Relaxed structures: Fm-3m NaF(100) on I23 Bi12SiO20(100)

10 cells of NaF(100) on 1 of Bi12SiO20(100), with [021] along [001]; the film is strained by −0.9% and −0.9% in the plane and +0.6% along its normal. The learned potential PET-MAD placed the film on the substrate, for up to three pairs of terminations. DFT then relaxed up to 6 Å on each side of the interface, with the rest of the substrate held and the rest of the film rigid, and the same atoms of each slab alone.

The interface (48 Bi, 80 F, 80 Na, 80 O and 4 Si atoms), relaxed in r2SCAN+rVV10:
292
Lattice="10.0701 0 0 0 10.0701 0 0 0 51.2" pbc="T T F"
O 3.43 5.036 6.87
O 6.629 5.035 6.863
Bi 5.091 3.385 7.311
Bi 4.966 6.693 7.311
Bi 3.247 0.26 7.367
Bi 6.817 9.823 7.362
O 2.206 2.104 7.688
O 7.863 7.978 7.673
O 9.871 3.733 7.811
O 0.202 6.356 7.795
O 4.95 1.27 8.034
O 5.116 8.808 8.025
Bi 8.121 4.931 8.373
Bi 1.935 5.154 8.378
O 6.984 3.032 8.508
O 3.082 7.051 8.505
Bi 0.284 1.905 8.62
Bi 9.781 8.179 8.613
O 7.598 0.174 9.233
O 2.467 9.903 9.236
O 4.301 3.952 9.342
O 5.77 6.122 9.338
Bi 6.812 1.932 10.339
Bi 3.257 8.147 10.339
O 1.314 2.554 10.386
Si 5.035 5.039 10.354
O 8.752 7.517 10.378
Bi 3.248 1.754 10.643
O 8.755 2.581 10.638
O 1.312 7.495 10.633
Bi 6.82 8.319 10.644
O 6.081 4.226 11.307
O 3.986 5.856 11.299
O 2.44 0.165 11.868
O 7.633 9.905 11.869
Bi 1.828 4.889 12.244
Bi 8.242 5.181 12.244
Bi 9.924 1.759 12.313
Bi 0.146 8.312 12.313
O 3.048 3.048 12.473
O 7.022 7.022 12.473
O 5.168 1.341 12.961
O 0.133 3.695 13.045
O 9.937 6.376 13.045
O 4.902 8.729 12.961
O 8.083 1.987 13.534
O 1.987 8.083 13.534
Bi 4.889 3.276 13.693
Bi 5.181 6.794 13.693
Bi 6.863 0.146 13.762
Bi 3.207 9.924 13.762
O 7.511 4.902 14.18
O 2.559 5.168 14.18
O 0.953 0.953 14.568
O 9.117 9.117 14.568
O 3.695 2.476 15.388
Bi 8.312 3.207 15.375
Bi 1.759 6.863 15.375
O 6.376 7.594 15.388
Si 0 0 15.521
O 6.376 2.476 15.654
Bi 1.759 3.207 15.666
Bi 8.311 6.863 15.666
O 3.695 7.594 15.654
O 9.117 0.953 16.473
O 0.953 9.117 16.473
O 2.559 4.902 16.861
O 7.511 5.168 16.861
Bi 3.207 0.146 17.279
Bi 5.181 3.276 17.348
Bi 4.889 6.794 17.348
Bi 6.863 9.924 17.279
O 1.987 1.987 17.508
O 8.083 8.083 17.508
O 9.937 3.695 17.997
O 0.133 6.376 17.997
O 4.902 1.341 18.08
O 5.168 8.729 18.08
O 7.022 3.048 18.569
O 3.048 7.022 18.569
Bi 0.146 1.759 18.728
Bi 9.924 8.311 18.728
Bi 8.242 4.889 18.797
Bi 1.828 5.181 18.797
O 7.594 0.133 19.215
O 2.476 9.937 19.215
O 4.082 4.082 19.603
O 5.988 5.988 19.603
Bi 6.794 1.828 20.41
O 1.341 2.559 20.422
O 8.729 7.511 20.422
Bi 3.276 8.242 20.41
Si 5.035 5.035 20.556
Bi 3.276 1.828 20.701
O 8.729 2.559 20.689
O 1.341 7.511 20.689
Bi 6.794 8.242 20.701
O 6.039 4.122 21.504
O 4.031 5.947 21.504
O 2.51 0.154 21.929
O 7.561 9.915 21.929
Bi 9.905 1.715 22.343
Bi 2.039 4.954 22.318
Bi 8.031 5.112 22.317
Bi 0.165 8.352 22.343
O 3.176 3.172 22.428
O 6.895 6.895 22.426
O 5.098 1.317 23.098
O 4.973 8.75 23.096
O 0.453 3.544 23.253
O 9.617 6.523 23.254
O 8.084 2.047 23.572
O 1.988 8.019 23.57
Bi 6.793 0.097 23.89
Bi 3.277 9.968 23.891
Bi 4.876 3.191 24.027
Bi 5.193 6.874 24.022
O 0.814 1.097 24.449
O 7.594 4.987 24.391
O 2.475 5.078 24.392
O 9.258 8.966 24.453
O 3.314 2.367 25.212
Bi 1.472 3.266 25.214
Bi 8.598 6.801 25.212
O 6.756 7.701 25.206
Si 0.002 10.068 25.375
O 6.167 2.189 25.618
Bi 8.111 2.782 25.613
Bi 1.959 7.282 25.612
O 3.903 7.873 25.616
O 8.911 0.806 26.162
O 1.165 9.261 26.162
Na 5.526 1.502 27.881
Na 4.551 8.532 27.883
F 1.541 4.524 28.033
F 8.534 5.506 28.061
F 7.631 2.588 28.164
F 2.443 7.447 28.161
F 3.556 0.438 28.277
Na 8.574 0.446 28.325
Na 2.637 2.428 28.283
F 4.547 3.526 28.302
Na 6.5 4.532 28.299
Na 3.573 5.498 28.292
F 5.527 6.505 28.298
Na 7.439 7.6 28.29
Na 1.502 9.589 28.329
F 6.522 9.594 28.276
F 0.582 1.585 28.382
Na 9.646 3.526 28.398
Na 0.43 6.503 28.392
F 9.494 8.447 28.375
Na 3.573 0.466 30.523
Na 6.501 9.564 30.523
F 8.565 0.499 30.591
Na 0.524 1.487 30.616
F 5.558 1.513 30.572
F 2.532 2.504 30.579
Na 7.541 2.49 30.552
Na 4.554 3.486 30.57
F 9.57 3.544 30.591
Na 1.54 4.49 30.612
F 6.563 4.522 30.563
F 3.508 5.507 30.559
Na 8.533 5.539 30.602
F 0.506 6.485 30.587
Na 5.518 6.543 30.569
Na 2.533 7.54 30.55
F 7.541 7.526 30.58
F 4.516 8.516 30.569
Na 9.55 8.541 30.613
F 1.509 9.529 30.592
F 3.529 0.481 32.866
Na 8.552 0.484 32.874
F 0.506 1.493 32.883
Na 5.542 1.488 32.858
Na 2.532 2.487 32.875
F 7.558 2.505 32.867
F 4.536 3.509 32.872
Na 9.565 3.506 32.886
F 1.514 4.504 32.879
Na 6.545 4.511 32.873
Na 3.528 5.518 32.873
F 8.56 5.524 32.876
Na 0.508 6.523 32.885
F 5.537 6.52 32.871
F 2.516 7.523 32.866
Na 7.541 7.54 32.875
Na 4.531 8.54 32.857
F 9.568 8.535 32.882
Na 1.521 9.543 32.874
F 6.544 9.547 32.866
Na 3.526 0.482 35.17
F 8.561 0.482 35.17
Na 0.505 1.489 35.17
F 5.54 1.489 35.17
F 2.519 2.496 35.17
Na 7.554 2.496 35.17
Na 4.533 3.503 35.17
F 9.568 3.503 35.17
Na 1.512 4.51 35.17
F 6.547 4.51 35.17
F 3.526 5.517 35.17
Na 8.561 5.517 35.17
F 0.505 6.524 35.17
Na 5.54 6.524 35.17
Na 2.519 7.531 35.17
F 7.554 7.531 35.17
F 4.533 8.538 35.17
Na 9.568 8.538 35.17
F 1.512 9.545 35.17
Na 6.547 9.545 35.17
F 3.526 0.482 37.456
Na 8.561 0.482 37.456
F 0.505 1.489 37.456
Na 5.54 1.489 37.456
Na 2.519 2.496 37.456
F 7.554 2.496 37.456
F 4.533 3.503 37.456
Na 9.568 3.503 37.456
F 1.512 4.51 37.456
Na 6.547 4.51 37.456
Na 3.526 5.517 37.456
F 8.561 5.517 37.456
Na 0.505 6.524 37.456
F 5.54 6.524 37.456
F 2.519 7.531 37.456
Na 7.554 7.531 37.456
Na 4.533 8.538 37.456
F 9.568 8.538 37.456
Na 1.512 9.545 37.456
F 6.547 9.545 37.456
Na 3.526 0.482 39.742
F 8.561 0.482 39.742
Na 0.505 1.489 39.742
F 5.54 1.489 39.742
F 2.519 2.496 39.742
Na 7.554 2.496 39.742
Na 4.533 3.503 39.742
F 9.568 3.503 39.742
Na 1.512 4.51 39.742
F 6.547 4.51 39.742
F 3.526 5.517 39.742
Na 8.561 5.517 39.742
F 0.505 6.524 39.742
Na 5.54 6.524 39.742
Na 2.519 7.531 39.742
F 7.554 7.531 39.742
F 4.533 8.538 39.742
Na 9.568 8.538 39.742
F 1.512 9.545 39.742
Na 6.547 9.545 39.742
F 3.533 0.478 42.037
Na 8.567 0.479 42.043
F 0.512 1.485 42.037
Na 5.546 1.486 42.043
Na 2.525 2.493 42.043
F 7.561 2.492 42.037
F 4.54 3.499 42.037
Na 9.574 3.5 42.043
F 1.519 4.506 42.037
Na 6.553 4.507 42.043
Na 3.532 5.514 42.043
F 8.568 5.513 42.037
Na 0.511 6.521 42.043
F 5.547 6.52 42.037
F 2.526 7.527 42.037
Na 7.56 7.528 42.043
Na 4.539 8.535 42.043
F 9.575 8.534 42.037
Na 1.518 9.542 42.043
F 6.554 9.541 42.037
Na 3.527 0.484 44.324
Na 0.506 1.491 44.324
Na 7.555 2.498 44.324
Na 4.534 3.505 44.324
Na 1.513 4.512 44.324
Na 8.562 5.519 44.324
Na 5.541 6.526 44.324
Na 2.52 7.533 44.324
Na 9.569 8.54 44.324
Na 6.548 9.547 44.324
F 8.563 0.482 44.362
F 5.542 1.49 44.362
F 2.521 2.497 44.362
F 9.57 3.503 44.362
F 6.549 4.511 44.362
F 3.528 5.518 44.362
F 0.507 6.525 44.362
F 7.556 7.532 44.362
F 4.535 8.539 44.362
F 1.514 9.546 44.362

The strained slab of Fm-3m NaF(100) alone (80 F and 80 Na atoms), relaxed in r2SCAN+rVV10:
160
Lattice="10.0701 0 0 0 10.0701 0 0 0 30.24" pbc="T T F"
Na 1.615 0.39 7.099
F 6.65 0.391 7.083
Na 4.637 1.398 7.098
F 9.671 1.398 7.081
F 2.622 2.405 7.081
Na 7.657 2.405 7.098
Na 0.608 3.412 7.096
F 5.643 3.412 7.08
Na 3.629 4.418 7.098
F 8.664 4.419 7.081
F 1.615 5.426 7.082
Na 6.65 5.426 7.095
F 4.636 6.433 7.081
Na 9.671 6.434 7.099
Na 2.623 7.44 7.098
F 7.657 7.44 7.08
F 0.608 8.447 7.083
Na 5.642 8.446 7.098
F 3.629 9.454 7.082
Na 8.664 9.455 7.098
F 1.615 0.391 9.391
Na 6.649 0.391 9.388
F 4.636 1.399 9.39
Na 9.67 1.398 9.386
Na 2.621 2.405 9.386
F 7.657 2.405 9.391
F 0.608 3.412 9.389
Na 5.642 3.412 9.385
F 3.629 4.419 9.39
Na 8.664 4.419 9.388
Na 1.613 5.425 9.385
F 6.649 5.426 9.388
Na 4.634 6.434 9.389
F 9.67 6.433 9.39
F 2.621 7.44 9.391
Na 7.656 7.439 9.383
Na 0.607 8.447 9.388
F 5.642 8.447 9.391
Na 3.629 9.454 9.386
F 8.663 9.454 9.391
Na 1.615 0.39 11.689
F 6.65 0.391 11.688
Na 4.636 1.397 11.688
F 9.671 1.398 11.688
F 2.622 2.405 11.688
Na 7.657 2.405 11.689
Na 0.608 3.412 11.688
F 5.643 3.412 11.687
Na 3.629 4.418 11.688
F 8.664 4.419 11.688
F 1.615 5.426 11.687
Na 6.65 5.425 11.687
F 4.636 6.432 11.688
Na 9.67 6.433 11.688
Na 2.622 7.44 11.688
F 7.657 7.439 11.687
F 0.608 8.447 11.688
Na 5.643 8.446 11.688
F 3.629 9.454 11.688
Na 8.663 9.453 11.687
F 1.615 0.39 13.985
Na 6.65 0.39 13.985
F 4.636 1.397 13.985
Na 9.671 1.397 13.985
Na 2.622 2.404 13.985
F 7.657 2.404 13.985
F 0.608 3.411 13.985
Na 5.643 3.411 13.985
F 3.629 4.418 13.985
Na 8.664 4.418 13.985
Na 1.615 5.425 13.985
F 6.65 5.425 13.985
Na 4.636 6.432 13.985
F 9.671 6.432 13.985
F 2.622 7.439 13.985
Na 7.657 7.439 13.985
Na 0.608 8.446 13.985
F 5.643 8.446 13.985
Na 3.629 9.453 13.985
F 8.664 9.453 13.985
Na 1.615 0.39 16.27
F 6.65 0.39 16.27
Na 4.636 1.397 16.27
F 9.671 1.397 16.27
F 2.622 2.404 16.27
Na 7.657 2.404 16.27
Na 0.608 3.411 16.27
F 5.643 3.411 16.27
Na 3.629 4.418 16.27
F 8.664 4.418 16.27
F 1.615 5.425 16.27
Na 6.65 5.425 16.27
F 4.636 6.432 16.27
Na 9.671 6.432 16.27
Na 2.622 7.439 16.27
F 7.657 7.439 16.27
F 0.608 8.446 16.27
Na 5.643 8.446 16.27
F 3.629 9.453 16.27
Na 8.664 9.453 16.27
F 1.615 0.39 18.556
Na 6.65 0.39 18.556
F 4.636 1.397 18.556
Na 9.671 1.397 18.556
Na 2.622 2.404 18.556
F 7.657 2.404 18.556
F 0.608 3.411 18.556
Na 5.643 3.411 18.556
F 3.629 4.418 18.556
Na 8.664 4.418 18.556
Na 1.615 5.425 18.556
F 6.65 5.425 18.556
Na 4.636 6.432 18.556
F 9.671 6.432 18.556
F 2.622 7.439 18.556
Na 7.657 7.439 18.556
Na 0.608 8.446 18.556
F 5.643 8.446 18.556
Na 3.629 9.453 18.556
F 8.664 9.453 18.556
Na 1.621 0.394 20.858
F 6.657 0.395 20.851
Na 4.642 1.401 20.858
F 9.678 1.402 20.851
F 2.629 2.409 20.851
Na 7.663 2.408 20.858
Na 0.614 3.415 20.858
F 5.65 3.416 20.851
Na 3.635 4.422 20.858
F 8.671 4.423 20.851
F 1.622 5.43 20.851
Na 6.656 5.429 20.858
F 4.643 6.437 20.851
Na 9.677 6.436 20.858
Na 2.628 7.443 20.858
F 7.664 7.444 20.851
Na 5.649 8.45 20.858
F 0.615 8.451 20.851
F 3.636 9.458 20.851
Na 8.67 9.457 20.858
Na 6.651 0.389 23.138
Na 9.672 1.396 23.138
Na 2.623 2.403 23.138
Na 5.644 3.41 23.138
Na 8.665 4.417 23.138
Na 1.616 5.424 23.138
Na 4.637 6.431 23.138
Na 7.658 7.438 23.138
Na 0.609 8.445 23.138
Na 3.63 9.452 23.138
F 1.617 0.39 23.176
F 4.638 1.397 23.176
F 7.659 2.404 23.176
F 0.61 3.411 23.176
F 3.631 4.418 23.176
F 6.652 5.425 23.176
F 9.673 6.432 23.176
F 2.624 7.439 23.176
F 5.645 8.446 23.176
F 8.666 9.453 23.176

The interface (48 Bi, 80 F, 80 Na, 80 O and 4 Si atoms), relaxed in r2SCAN+rVV10:
292
Lattice="10.0701 0 0 0 10.0701 0 0 0 51.2" pbc="T T F"
O 1.05 0.925 6.749
O 9.021 9.145 6.754
O 3.871 2.192 7.525
Bi 1.942 2.804 7.452
Bi 8.13 7.266 7.457
O 6.205 7.884 7.528
Si 0.003 10.068 7.569
Bi 8.55 3.182 7.842
Bi 1.527 6.895 7.844
O 6.724 2.287 8.017
O 3.35 7.792 8.017
O 9.204 1.03 8.539
O 0.873 9.037 8.544
O 2.469 4.995 8.66
O 7.609 5.076 8.662
Bi 5.146 3.193 9.106
Bi 4.928 6.878 9.104
Bi 3.289 0.095 9.169
Bi 6.779 9.98 9.167
O 1.922 2.064 9.459
O 8.147 8.005 9.463
O 9.557 3.497 9.774
O 0.516 6.58 9.777
O 4.959 1.317 10.044
O 5.113 8.755 10.043
Bi 0.151 1.693 10.711
O 6.861 3.217 10.694
Bi 8.045 4.952 10.734
Bi 2.028 5.126 10.731
O 3.216 6.858 10.688
Bi 9.917 8.382 10.71
O 7.594 0.161 11.127
O 2.476 9.911 11.129
O 4.025 4.117 11.566
O 6.045 5.954 11.569
Bi 6.794 1.828 12.36
O 1.341 2.559 12.373
O 8.729 7.511 12.373
Bi 3.276 8.242 12.36
Si 5.035 5.035 12.506
O 8.729 2.559 12.639
O 1.341 7.511 12.639
Bi 3.276 1.828 12.652
Bi 6.794 8.242 12.652
O 5.988 4.082 13.459
O 4.082 5.988 13.459
O 2.476 0.133 13.847
O 7.594 9.937 13.847
Bi 9.924 1.759 14.334
Bi 1.828 4.889 14.265
Bi 8.242 5.181 14.265
Bi 0.146 8.312 14.334
O 3.048 3.048 14.493
O 7.022 7.022 14.493
O 5.168 1.341 14.982
O 4.902 8.729 14.982
O 0.133 3.695 15.065
O 9.937 6.376 15.065
O 8.083 1.987 15.554
O 1.987 8.083 15.554
Bi 4.889 3.276 15.713
Bi 5.181 6.794 15.713
Bi 6.863 0.146 15.782
Bi 3.207 9.924 15.782
O 7.511 4.902 16.2
O 2.559 5.168 16.2
O 0.953 0.953 16.588
O 9.117 9.117 16.588
O 3.695 2.476 17.408
Bi 8.312 3.207 17.395
Bi 1.759 6.863 17.395
O 6.376 7.594 17.408
Si 0 0 17.541
O 6.376 2.476 17.674
Bi 1.759 3.207 17.687
Bi 8.311 6.863 17.687
O 3.695 7.594 17.674
O 9.117 0.953 18.494
O 0.953 9.117 18.494
O 2.559 4.902 18.881
O 7.511 5.168 18.881
Bi 3.207 0.146 19.3
Bi 6.863 9.924 19.3
Bi 5.181 3.276 19.369
Bi 4.889 6.794 19.369
O 1.987 1.987 19.528
O 8.083 8.083 19.528
O 9.937 3.695 20.017
O 0.133 6.376 20.017
O 4.902 1.341 20.1
O 5.168 8.729 20.1
O 7.022 3.048 20.589
O 3.048 7.022 20.589
Bi 0.146 1.759 20.748
Bi 9.924 8.311 20.748
Bi 8.242 4.889 20.817
Bi 1.828 5.181 20.817
O 7.639 0.208 21.193
O 2.416 9.86 21.177
O 4.057 4.14 21.643
O 6.012 5.97 21.56
Bi 6.779 1.822 22.417
O 1.324 2.576 22.425
O 8.756 7.534 22.435
Bi 3.281 8.266 22.424
Si 5.091 5.036 22.535
Bi 3.21 1.767 22.578
Bi 6.844 8.295 22.632
O 8.7 2.566 22.839
O 1.383 7.423 22.801
O 6.043 4.061 23.45
O 4.247 6.011 23.581
O 2.511 0.042 23.758
O 7.458 10.046 23.831
O 3.256 2.72 24.509
O 6.919 7.187 24.487
Bi 9.572 1.761 24.633
Bi 8.1 5.416 24.608
Bi 2.04 4.472 24.674
Bi 0.535 8.096 24.651
O 4.916 8.963 25
O 0.388 3.427 25.546
O 9.821 6.376 25.506
Bi 4.89 6.708 25.594
O 2.427 7.835 25.587
O 7.742 1.975 25.695
Bi 5.296 3.327 25.673
Bi 3.219 9.976 25.765
Bi 6.805 10.002 25.86
O 3.578 4.772 26.126
O 6.648 5.185 26.111
O 5.095 1.131 26.187
Na 9.654 6.404 28.033
Na 0.594 3.403 28.056
F 5.578 3.393 28.146
Na 7.747 2.436 28.169
Na 2.523 7.359 28.161
F 9.69 1.336 28.304
F 4.664 6.481 28.325
F 0.604 8.479 28.291
F 3.663 9.379 28.315
F 2.645 2.331 28.369
Na 3.514 4.439 28.381
F 8.686 4.41 28.397
F 1.546 5.405 28.391
Na 6.731 5.431 28.362
F 7.642 7.499 28.379
Na 1.588 0.394 28.497
F 6.701 0.372 28.48
Na 4.658 1.372 28.464
Na 8.719 9.423 28.514
Na 5.666 8.428 28.586
Na 9.662 1.425 30.646
F 7.64 2.412 30.617
F 3.642 4.404 30.647
Na 8.7 4.418 30.62
Na 1.571 5.41 30.622
F 6.631 5.416 30.644
F 2.63 7.426 30.617
Na 0.616 8.397 30.649
F 1.614 0.365 30.696
Na 6.678 0.403 30.743
F 4.635 1.378 30.683
Na 2.602 2.408 30.666
F 0.617 3.384 30.667
Na 5.651 3.407 30.65
Na 4.617 6.418 30.669
F 9.66 6.439 30.675
Na 7.681 7.413 30.689
F 5.647 8.447 30.748
Na 3.614 9.423 30.706
F 8.682 9.452 30.72
Na 1.604 0.384 32.975
F 6.653 0.392 32.99
Na 4.631 1.391 32.98
F 9.664 1.395 32.965
F 2.623 2.394 32.968
Na 7.661 2.41 32.958
Na 0.606 3.407 32.957
F 5.641 3.402 32.954
Na 3.624 4.409 32.959
F 8.661 4.413 32.958
F 1.618 5.416 32.957
Na 6.652 5.416 32.958
F 4.634 6.421 32.965
Na 9.673 6.421 32.962
Na 2.618 7.423 32.956
F 7.657 7.431 32.979
F 0.616 8.433 32.968
Na 5.646 8.436 33.001
F 3.626 9.442 32.976
Na 8.676 9.443 32.985
F 1.615 0.383 35.267
Na 6.65 0.383 35.267
F 4.636 1.39 35.267
Na 9.671 1.39 35.267
Na 2.622 2.397 35.267
F 7.657 2.397 35.267
F 0.608 3.404 35.267
Na 5.643 3.404 35.267
F 3.629 4.411 35.267
Na 8.664 4.411 35.267
Na 1.615 5.418 35.267
F 6.65 5.418 35.267
Na 4.636 6.425 35.267
F 9.671 6.425 35.267
F 2.622 7.432 35.267
Na 7.657 7.432 35.267
Na 0.608 8.439 35.267
F 5.643 8.439 35.267
Na 3.629 9.446 35.267
F 8.664 9.446 35.267
Na 1.615 0.383 37.553
F 6.65 0.383 37.553
Na 4.636 1.39 37.553
F 9.671 1.39 37.553
F 2.622 2.397 37.553
Na 7.657 2.397 37.553
Na 0.608 3.404 37.553
F 5.643 3.404 37.553
Na 3.629 4.411 37.553
F 8.664 4.411 37.553
F 1.615 5.418 37.553
Na 6.65 5.418 37.553
F 4.636 6.425 37.553
Na 9.671 6.425 37.553
Na 2.622 7.432 37.553
F 7.657 7.432 37.553
F 0.608 8.439 37.553
Na 5.643 8.439 37.553
F 3.629 9.446 37.553
Na 8.664 9.446 37.553
F 1.615 0.383 39.839
Na 6.65 0.383 39.839
F 4.636 1.39 39.839
Na 9.671 1.39 39.839
Na 2.622 2.397 39.839
F 7.657 2.397 39.839
F 0.608 3.404 39.839
Na 5.643 3.404 39.839
F 3.629 4.411 39.839
Na 8.664 4.411 39.839
Na 1.615 5.418 39.839
F 6.65 5.418 39.839
Na 4.636 6.425 39.839
F 9.671 6.425 39.839
F 2.622 7.432 39.839
Na 7.657 7.432 39.839
Na 0.608 8.439 39.839
F 5.643 8.439 39.839
Na 3.629 9.446 39.839
F 8.664 9.446 39.839
Na 1.621 0.387 42.14
F 6.657 0.387 42.133
Na 4.642 1.394 42.14
F 9.678 1.394 42.133
F 2.629 2.401 42.133
Na 7.663 2.401 42.14
Na 0.614 3.408 42.14
F 5.65 3.408 42.133
Na 3.635 4.415 42.14
F 8.671 4.415 42.133
F 1.622 5.422 42.133
Na 6.656 5.422 42.14
F 4.643 6.429 42.133
Na 9.677 6.429 42.14
Na 2.628 7.436 42.14
F 7.664 7.436 42.133
F 0.615 8.444 42.133
Na 5.649 8.443 42.14
Na 8.67 9.45 42.14
F 3.636 9.45 42.133
Na 6.651 0.382 44.421
Na 9.672 1.388 44.421
Na 2.623 2.396 44.421
Na 5.644 3.402 44.421
Na 8.665 4.41 44.421
Na 1.616 5.417 44.421
Na 4.637 6.423 44.421
Na 7.658 7.43 44.421
Na 0.609 8.438 44.421
Na 3.63 9.445 44.421
F 1.616 0.383 44.459
F 4.638 1.39 44.459
F 7.659 2.397 44.459
F 0.609 3.404 44.459
F 3.63 4.411 44.459
F 6.652 5.418 44.459
F 9.672 6.425 44.459
F 2.623 7.432 44.459
F 5.644 8.439 44.459
F 8.665 9.446 44.459
